Relaxed structures from a DFT study of cyclo[CH2CH2CH2CH2CH2] adsorbed on N-terminated ε-TaN(10-11)

They can include metastable forms and reference structures, such as a clean host or a free molecule. Learned potentials proposed many of the starting structures, and made any amorphous part.

A slab (C5H10N48Ta48), relaxed in rev-vdW-DF2 with the first 56 atoms held:
111
Lattice="10.7408 0 0 0 10.4199 0 0 0 27.5" pbc="T T F"
N 3.712 1.023 6
N 9.083 3.628 6
N 3.712 6.233 6
N 9.083 8.838 6
Ta 5.541 0 6.553
Ta 0.17 2.605 6.553
Ta 5.541 5.21 6.553
Ta 0.17 7.815 6.553
Ta 2.224 0 6.961
N 7.594 0.559 6.961
Ta 7.594 2.605 6.961
N 2.224 3.164 6.961
Ta 2.224 5.21 6.961
N 7.594 5.769 6.961
Ta 7.594 7.815 6.961
N 2.224 8.374 6.961
Ta 9.648 0 7.369
Ta 4.277 2.605 7.369
Ta 9.648 5.21 7.369
Ta 4.277 7.815 7.369
N 0.735 1.023 7.922
N 6.106 3.628 7.922
N 0.735 6.233 7.922
N 6.106 8.838 7.922
N 5.292 1.023 8.447
N 10.662 3.628 8.447
N 5.292 6.233 8.447
N 10.662 8.838 8.447
Ta 7.12 0 9
Ta 1.75 2.605 9
Ta 7.12 5.21 9
Ta 1.75 7.815 9
Ta 3.803 0 9.408
N 9.174 0.559 9.408
Ta 9.174 2.605 9.408
N 3.803 3.164 9.408
Ta 3.803 5.21 9.408
N 9.174 5.769 9.408
Ta 9.174 7.815 9.408
N 3.803 8.374 9.408
Ta 0.486 0 9.816
Ta 5.857 2.605 9.816
Ta 0.486 5.21 9.816
Ta 5.857 7.815 9.816
N 2.315 1.023 10.369
N 7.685 3.628 10.369
N 2.315 6.233 10.369
N 7.685 8.838 10.369
N 6.872 1.023 10.894
N 1.501 3.628 10.894
N 6.872 6.233 10.894
N 1.501 8.838 10.894
Ta 8.7 0 11.447
Ta 3.33 2.605 11.447
Ta 8.7 5.21 11.447
Ta 3.33 7.815 11.447
Ta 0.018 2.592 11.85
Ta 5.387 10.408 11.848
N 0.012 0.553 11.856
N 5.379 3.154 11.855
Ta 5.392 5.194 11.852
N 0.006 5.763 11.857
Ta 0.016 7.803 11.853
N 5.385 8.369 11.86
Ta 7.435 2.599 12.265
Ta 2.065 5.208 12.268
Ta 7.444 7.816 12.269
Ta 2.067 10.418 12.265
N 3.902 1.022 12.794
N 9.272 3.626 12.794
N 3.905 6.231 12.796
N 9.276 8.843 12.797
N 8.414 1.001 13.333
N 3.04 3.606 13.338
N 3.044 8.813 13.336
N 8.411 6.21 13.35
Ta 10.354 0.017 13.93
Ta 4.974 2.624 13.934
Ta 10.347 5.233 13.933
Ta 4.985 7.843 13.933
Ta 6.859 0.01 14.267
N 1.633 0.595 14.318
Ta 1.489 2.604 14.271
N 7.003 3.179 14.323
Ta 6.856 5.188 14.255
N 1.636 5.798 14.325
Ta 1.495 7.808 14.267
N 6.996 8.429 14.297
Ta 3.729 0.028 14.595
Ta 9.101 2.634 14.592
Ta 3.735 5.239 14.592
Ta 9.097 7.839 14.633
N 0.019 8.802 15.148
N 5.367 0.984 15.162
N -0.001 3.592 15.162
N 5.381 6.192 15.154
H 8.085 6.818 16.238
H 6.285 8.136 16.965
H 9.076 8.191 17.036
C 8.329 7.386 17.193
H 7.213 4.929 17.613
H 9.574 5.633 17.677
C 6.992 7.88 17.768
C 8.814 6.282 18.138
H 5.464 6.394 18.344
H 7.153 8.79 18.365
C 7.5 5.565 18.471
C 6.475 6.706 18.644
H 9.252 6.738 19.042
H 7.571 4.911 19.351
H 6.424 7.011 19.7

A slab (C5H10N48Ta48), relaxed in rev-vdW-DF2 with the first 56 atoms held:
111
Lattice="10.7408 0 0 0 10.4199 0 0 0 27.5" pbc="T T F"
N 3.712 1.023 6
N 9.083 3.628 6
N 3.712 6.233 6
N 9.083 8.838 6
Ta 5.541 0 6.553
Ta 0.17 2.605 6.553
Ta 5.541 5.21 6.553
Ta 0.17 7.815 6.553
Ta 2.224 0 6.961
N 7.594 0.559 6.961
Ta 7.594 2.605 6.961
N 2.224 3.164 6.961
Ta 2.224 5.21 6.961
N 7.594 5.769 6.961
Ta 7.594 7.815 6.961
N 2.224 8.374 6.961
Ta 9.648 0 7.369
Ta 4.277 2.605 7.369
Ta 9.648 5.21 7.369
Ta 4.277 7.815 7.369
N 0.735 1.023 7.922
N 6.106 3.628 7.922
N 0.735 6.233 7.922
N 6.106 8.838 7.922
N 5.292 1.023 8.447
N 10.662 3.628 8.447
N 5.292 6.233 8.447
N 10.662 8.838 8.447
Ta 7.12 0 9
Ta 1.75 2.605 9
Ta 7.12 5.21 9
Ta 1.75 7.815 9
Ta 3.803 0 9.408
N 9.174 0.559 9.408
Ta 9.174 2.605 9.408
N 3.803 3.164 9.408
Ta 3.803 5.21 9.408
N 9.174 5.769 9.408
Ta 9.174 7.815 9.408
N 3.803 8.374 9.408
Ta 0.486 0 9.816
Ta 5.857 2.605 9.816
Ta 0.486 5.21 9.816
Ta 5.857 7.815 9.816
N 2.315 1.023 10.369
N 7.685 3.628 10.369
N 2.315 6.233 10.369
N 7.685 8.838 10.369
N 6.872 1.023 10.894
N 1.501 3.628 10.894
N 6.872 6.233 10.894
N 1.501 8.838 10.894
Ta 8.7 0 11.447
Ta 3.33 2.605 11.447
Ta 8.7 5.21 11.447
Ta 3.33 7.815 11.447
Ta 0.018 2.592 11.85
Ta 5.387 10.408 11.848
N 0.012 0.553 11.856
N 5.379 3.154 11.855
Ta 5.392 5.194 11.852
N 0.006 5.763 11.857
Ta 0.016 7.803 11.853
N 5.385 8.369 11.86
Ta 7.435 2.599 12.265
Ta 2.065 5.208 12.268
Ta 7.443 7.816 12.269
Ta 2.067 10.418 12.265
N 3.902 1.022 12.794
N 9.272 3.626 12.794
N 3.905 6.231 12.796
N 9.276 8.843 12.796
N 8.413 1.001 13.333
N 3.04 3.606 13.338
N 3.044 8.814 13.336
N 8.411 6.21 13.35
Ta 10.354 0.017 13.93
Ta 4.974 2.624 13.934
Ta 10.347 5.233 13.933
Ta 4.985 7.843 13.933
Ta 6.859 0.01 14.267
N 1.634 0.596 14.318
Ta 1.489 2.604 14.271
N 7.003 3.18 14.323
Ta 6.856 5.188 14.255
N 1.636 5.798 14.325
Ta 1.495 7.808 14.267
N 6.996 8.428 14.298
Ta 3.729 0.028 14.595
Ta 9.101 2.634 14.592
Ta 3.735 5.239 14.592
Ta 9.097 7.84 14.633
N 0.02 8.802 15.146
N 5.367 0.985 15.162
N -0.001 3.593 15.162
N 5.381 6.191 15.155
H 8.101 6.822 16.248
H 6.258 8.057 17.004
H 9.042 8.252 17.01
C 8.342 7.411 17.192
H 7.359 4.909 17.664
H 9.683 5.728 17.664
C 6.995 7.846 17.792
C 8.903 6.344 18.137
H 5.558 6.295 18.43
H 7.126 8.771 18.374
C 7.635 5.568 18.508
C 6.56 6.659 18.696
H 9.34 6.832 19.024
H 7.76 4.928 19.393
H 6.524 6.976 19.749

A slab (C5H10N48Ta48), relaxed in rev-vdW-DF2 with the first 56 atoms held:
111
Lattice="10.7408 0 0 0 10.4199 0 0 0 27.5" pbc="T T F"
N 3.712 1.023 6
N 9.083 3.628 6
N 3.712 6.233 6
N 9.083 8.838 6
Ta 5.541 0 6.553
Ta 0.17 2.605 6.553
Ta 5.541 5.21 6.553
Ta 0.17 7.815 6.553
Ta 2.224 0 6.961
N 7.594 0.559 6.961
Ta 7.594 2.605 6.961
N 2.224 3.164 6.961
Ta 2.224 5.21 6.961
N 7.594 5.769 6.961
Ta 7.594 7.815 6.961
N 2.224 8.374 6.961
Ta 9.648 0 7.369
Ta 4.277 2.605 7.369
Ta 9.648 5.21 7.369
Ta 4.277 7.815 7.369
N 0.735 1.023 7.922
N 6.106 3.628 7.922
N 0.735 6.233 7.922
N 6.106 8.838 7.922
N 5.292 1.023 8.447
N 10.662 3.628 8.447
N 5.292 6.233 8.447
N 10.662 8.838 8.447
Ta 7.12 0 9
Ta 1.75 2.605 9
Ta 7.12 5.21 9
Ta 1.75 7.815 9
Ta 3.803 0 9.408
N 9.174 0.559 9.408
Ta 9.174 2.605 9.408
N 3.803 3.164 9.408
Ta 3.803 5.21 9.408
N 9.174 5.769 9.408
Ta 9.174 7.815 9.408
N 3.803 8.374 9.408
Ta 0.486 0 9.816
Ta 5.857 2.605 9.816
Ta 0.486 5.21 9.816
Ta 5.857 7.815 9.816
N 2.315 1.023 10.369
N 7.685 3.628 10.369
N 2.315 6.233 10.369
N 7.685 8.838 10.369
N 6.872 1.023 10.894
N 1.501 3.628 10.894
N 6.872 6.233 10.894
N 1.501 8.838 10.894
Ta 8.7 0 11.447
Ta 3.33 2.605 11.447
Ta 8.7 5.21 11.447
Ta 3.33 7.815 11.447
Ta 0.017 7.804 11.848
Ta 5.389 10.407 11.85
N 0.008 0.549 11.856
Ta 0.021 2.59 11.852
N 5.377 3.158 11.857
Ta 5.386 5.199 11.853
N 0.014 5.764 11.86
N 5.382 8.368 11.856
Ta 7.435 2.603 12.268
Ta 2.073 5.211 12.268
Ta 7.438 7.813 12.265
Ta 2.065 10.414 12.265
N 3.901 1.021 12.794
N 9.275 3.626 12.796
N 3.906 6.238 12.797
N 9.272 8.837 12.794
N 8.411 1.001 13.338
N 8.414 6.209 13.335
N 3.043 8.817 13.333
N 3.041 3.605 13.35
Ta 10.344 0.02 13.935
Ta 4.976 2.628 13.934
Ta 10.355 5.238 13.932
Ta 4.983 7.832 13.93
Ta 6.86 -0.001 14.271
N 1.632 0.575 14.323
Ta 1.486 2.584 14.256
N 7.006 3.193 14.325
Ta 6.865 5.203 14.267
N 1.625 5.824 14.294
Ta 1.488 7.826 14.266
N 7.004 8.41 14.317
Ta 3.731 0.029 14.592
Ta 9.105 2.634 14.592
Ta 3.724 5.235 14.635
Ta 9.099 7.843 14.595
N 5.389 6.198 15.146
N 5.37 0.987 15.162
N 0.011 3.587 15.155
N 10.737 8.8 15.162
H 2.668 4.254 16.248
H 0.888 5.578 16.932
H 3.713 5.617 16.994
C 2.934 4.848 17.181
H 4.092 3.053 17.718
C 1.619 5.424 17.739
H 1.675 2.506 17.784
C 3.39 3.768 18.17
H 1.796 6.403 18.208
C 2.052 3.154 18.597
H 0.067 4.113 18.61
C 1.123 4.372 18.768
H 3.891 4.244 19.03
H 2.126 2.536 19.503
H 1.215 4.769 19.791

A slab (C5H10N48Ta48), relaxed in rev-vdW-DF2 with the first 56 atoms held:
111
Lattice="10.7408 0 0 0 10.4199 0 0 0 27.5" pbc="T T F"
N 3.712 1.023 6
N 9.083 3.628 6
N 3.712 6.233 6
N 9.083 8.838 6
Ta 5.541 0 6.553
Ta 0.17 2.605 6.553
Ta 5.541 5.21 6.553
Ta 0.17 7.815 6.553
Ta 2.224 0 6.961
N 7.594 0.559 6.961
Ta 7.594 2.605 6.961
N 2.224 3.164 6.961
Ta 2.224 5.21 6.961
N 7.594 5.769 6.961
Ta 7.594 7.815 6.961
N 2.224 8.374 6.961
Ta 9.648 0 7.369
Ta 4.277 2.605 7.369
Ta 9.648 5.21 7.369
Ta 4.277 7.815 7.369
N 0.735 1.023 7.922
N 6.106 3.628 7.922
N 0.735 6.233 7.922
N 6.106 8.838 7.922
N 5.292 1.023 8.447
N 10.662 3.628 8.447
N 5.292 6.233 8.447
N 10.662 8.838 8.447
Ta 7.12 0 9
Ta 1.75 2.605 9
Ta 7.12 5.21 9
Ta 1.75 7.815 9
Ta 3.803 0 9.408
N 9.174 0.559 9.408
Ta 9.174 2.605 9.408
N 3.803 3.164 9.408
Ta 3.803 5.21 9.408
N 9.174 5.769 9.408
Ta 9.174 7.815 9.408
N 3.803 8.374 9.408
Ta 0.486 0 9.816
Ta 5.857 2.605 9.816
Ta 0.486 5.21 9.816
Ta 5.857 7.815 9.816
N 2.315 1.023 10.369
N 7.685 3.628 10.369
N 2.315 6.233 10.369
N 7.685 8.838 10.369
N 6.872 1.023 10.894
N 1.501 3.628 10.894
N 6.872 6.233 10.894
N 1.501 8.838 10.894
Ta 8.7 0 11.447
Ta 3.33 2.605 11.447
Ta 8.7 5.21 11.447
Ta 3.33 7.815 11.447
Ta 0.017 7.803 11.848
Ta 5.389 10.407 11.85
N 0.008 0.549 11.855
Ta 0.021 2.589 11.852
N 5.377 3.158 11.857
Ta 5.386 5.199 11.853
N 0.014 5.764 11.86
N 5.382 8.368 11.856
Ta 7.435 2.603 12.268
Ta 2.073 5.211 12.269
Ta 7.438 7.813 12.265
Ta 2.065 10.414 12.265
N 3.901 1.021 12.794
N 9.275 3.626 12.796
N 3.905 6.238 12.797
N 9.272 8.837 12.794
N 8.411 1.001 13.338
N 8.414 6.209 13.336
N 3.043 8.816 13.333
N 3.041 3.605 13.351
Ta 10.344 0.019 13.934
Ta 4.976 2.628 13.933
Ta 10.355 5.238 13.933
Ta 4.983 7.832 13.93
Ta 6.859 -0.001 14.271
N 1.632 0.575 14.323
Ta 1.485 2.583 14.255
N 7.006 3.194 14.325
Ta 6.865 5.203 14.267
N 1.626 5.824 14.297
Ta 1.488 7.825 14.267
N 7.004 8.41 14.318
Ta 3.731 0.029 14.592
Ta 9.105 2.634 14.592
Ta 3.726 5.235 14.633
Ta 9.099 7.843 14.595
N 5.389 6.197 15.147
N 5.369 0.988 15.162
N 0.01 3.587 15.154
N 10.737 8.8 15.162
H 2.7 4.221 16.236
H 0.907 5.546 16.973
H 3.699 5.592 17.026
C 2.951 4.789 17.189
H 1.831 2.335 17.626
H 4.195 3.035 17.671
C 1.618 5.288 17.771
C 3.439 3.687 18.135
H 0.092 3.806 18.36
H 1.787 6.199 18.365
C 2.126 2.974 18.479
C 1.104 4.117 18.654
H 3.884 4.145 19.035
H 2.202 2.324 19.361
H 1.059 4.427 19.709

A slab (C5H10N48Ta48), relaxed in rev-vdW-DF2 with the first 56 atoms held:
111
Lattice="10.7408 0 0 0 10.4199 0 0 0 27.5" pbc="T T F"
N 3.712 1.023 6
N 9.083 3.628 6
N 3.712 6.233 6
N 9.083 8.838 6
Ta 5.541 0 6.553
Ta 0.17 2.605 6.553
Ta 5.541 5.21 6.553
Ta 0.17 7.815 6.553
Ta 2.224 0 6.961
N 7.594 0.559 6.961
Ta 7.594 2.605 6.961
N 2.224 3.164 6.961
Ta 2.224 5.21 6.961
N 7.594 5.769 6.961
Ta 7.594 7.815 6.961
N 2.224 8.374 6.961
Ta 9.648 0 7.369
Ta 4.277 2.605 7.369
Ta 9.648 5.21 7.369
Ta 4.277 7.815 7.369
N 0.735 1.023 7.922
N 6.106 3.628 7.922
N 0.735 6.233 7.922
N 6.106 8.838 7.922
N 5.292 1.023 8.447
N 10.662 3.628 8.447
N 5.292 6.233 8.447
N 10.662 8.838 8.447
Ta 7.12 0 9
Ta 1.75 2.605 9
Ta 7.12 5.21 9
Ta 1.75 7.815 9
Ta 3.803 0 9.408
N 9.174 0.559 9.408
Ta 9.174 2.605 9.408
N 3.803 3.164 9.408
Ta 3.803 5.21 9.408
N 9.174 5.769 9.408
Ta 9.174 7.815 9.408
N 3.803 8.374 9.408
Ta 0.486 0 9.816
Ta 5.857 2.605 9.816
Ta 0.486 5.21 9.816
Ta 5.857 7.815 9.816
N 2.315 1.023 10.369
N 7.685 3.628 10.369
N 2.315 6.233 10.369
N 7.685 8.838 10.369
N 6.872 1.023 10.894
N 1.501 3.628 10.894
N 6.872 6.233 10.894
N 1.501 8.838 10.894
Ta 8.7 0 11.447
Ta 3.33 2.605 11.447
Ta 8.7 5.21 11.447
Ta 3.33 7.815 11.447
Ta 0.018 2.592 11.85
Ta 5.387 10.408 11.848
N 0.012 0.553 11.856
N 5.379 3.154 11.855
Ta 5.392 5.194 11.852
N 0.006 5.763 11.857
Ta 0.016 7.803 11.853
N 5.385 8.369 11.86
Ta 7.435 2.599 12.265
Ta 2.065 5.208 12.268
Ta 7.443 7.816 12.269
Ta 2.067 10.418 12.265
N 3.902 1.022 12.794
N 9.271 3.626 12.794
N 3.905 6.231 12.796
N 9.276 8.843 12.796
N 8.413 1.001 13.333
N 3.04 3.606 13.338
N 3.044 8.813 13.336
N 8.411 6.21 13.35
Ta 10.354 0.017 13.93
Ta 4.974 2.624 13.934
Ta 10.347 5.233 13.932
Ta 4.985 7.843 13.933
Ta 6.859 0.01 14.267
N 1.634 0.595 14.318
Ta 1.489 2.604 14.271
N 7.003 3.179 14.323
Ta 6.856 5.188 14.254
N 1.636 5.798 14.325
Ta 1.495 7.808 14.267
N 6.996 8.428 14.298
Ta 3.729 0.028 14.595
Ta 9.101 2.634 14.592
Ta 3.735 5.239 14.592
Ta 9.097 7.84 14.632
N 0.019 8.802 15.148
N 5.367 0.985 15.162
N 10.74 3.593 15.162
N 5.381 6.191 15.154
H 8.089 6.816 16.235
H 6.268 8.085 17.007
H 9.05 8.212 17.032
C 8.334 7.38 17.193
H 7.315 4.875 17.585
H 9.646 5.668 17.64
C 6.99 7.823 17.793
C 8.867 6.281 18.117
H 5.519 6.266 18.329
C 7.583 5.512 18.449
H 7.137 8.718 18.416
C 6.514 6.61 18.642
H 9.296 6.74 19.024
H 7.685 4.851 19.321
H 6.446 6.891 19.703
